Relaxed surfaces of ScTiN2 (R-3m)

Miller indices refer to the conventional cell with roughly a = 3.1 Å, c = 15.2 Å. A slab's termination, or an adsorbate's site, needn't be the most stable one. Unless it was free, the lattice is the bulk crystal's, which may come from another functional.

A (10-14) slab with H2O added as an adsorbate (H2N16OSc8Ti8), relaxed in r2SCAN with the first 16 atoms held:
35
Lattice="6.1366 0 0 0 6.17 0 0 0 21.5061" pbc="T T F"
N 0 3.224 6.221
N 3.068 3.224 6.221
Sc 1.534 1.585 6.254
Sc 4.602 1.585 6.254
N 0 6.146 6.253
N 3.068 6.146 6.253
Ti 1.534 4.696 6.412
Ti 4.602 4.696 6.412
N 1.534 1.531 8.397
N 4.602 1.531 8.397
Sc 0 3.087 8.441
Sc 3.068 3.087 8.441
N 1.534 4.711 8.351
N 4.602 4.711 8.351
Ti 0 0.075 8.459
Ti 3.068 0.075 8.459
Ti 1.528 1.51 10.544
Ti 4.609 1.509 10.538
N 0 0.062 10.615
N 3.068 0.06 10.607
Sc 1.529 4.682 10.57
Sc 4.608 4.683 10.566
N 0 3.053 10.652
N 3.068 3.054 10.655
Ti 3.075 3.065 12.584
Ti 6.13 3.051 12.579
Sc 3.071 0.016 12.741
N 1.536 1.617 12.732
Sc 6.127 0.028 12.818
N 4.602 1.617 12.751
N 1.548 4.523 12.808
N 4.596 4.528 12.784
H 0.954 4.973 14.597
O 0.403 5.645 15.075
H 5.788 5.152 15.421

A (10-14) slab with H2O added as an adsorbate (H2N16OSc8Ti8), relaxed in r2SCAN with the first 16 atoms held:
35
Lattice="6.1366 0 0 0 6.17 0 0 0 21.5061" pbc="T T F"
N 0 3.224 6.221
N 3.068 3.224 6.221
Sc 1.534 1.585 6.254
Sc 4.602 1.585 6.254
N 0 6.146 6.253
N 3.068 6.146 6.253
Ti 1.534 4.696 6.412
Ti 4.602 4.696 6.412
N 1.534 1.531 8.397
N 4.602 1.531 8.397
Sc 0 3.087 8.441
Sc 3.068 3.087 8.441
N 1.534 4.711 8.351
N 4.602 4.711 8.351
Ti 0 0.075 8.459
Ti 3.068 0.075 8.459
Ti 1.529 1.52 10.543
Ti 4.608 1.52 10.543
N 0 0.058 10.607
N 3.068 0.06 10.603
Sc 1.529 4.67 10.569
Sc 4.607 4.67 10.569
N 0 3.051 10.657
N 3.068 3.055 10.655
Ti 0.001 3.03 12.636
Ti 3.068 3.071 12.587
Sc 0 0.013 12.737
Sc 3.068 0.015 12.743
N 1.537 1.611 12.738
N 4.6 1.61 12.736
N 1.55 4.548 12.799
N 4.586 4.549 12.801
H 0.755 3.901 14.88
H 5.361 3.904 14.852
O 6.124 3.314 14.975
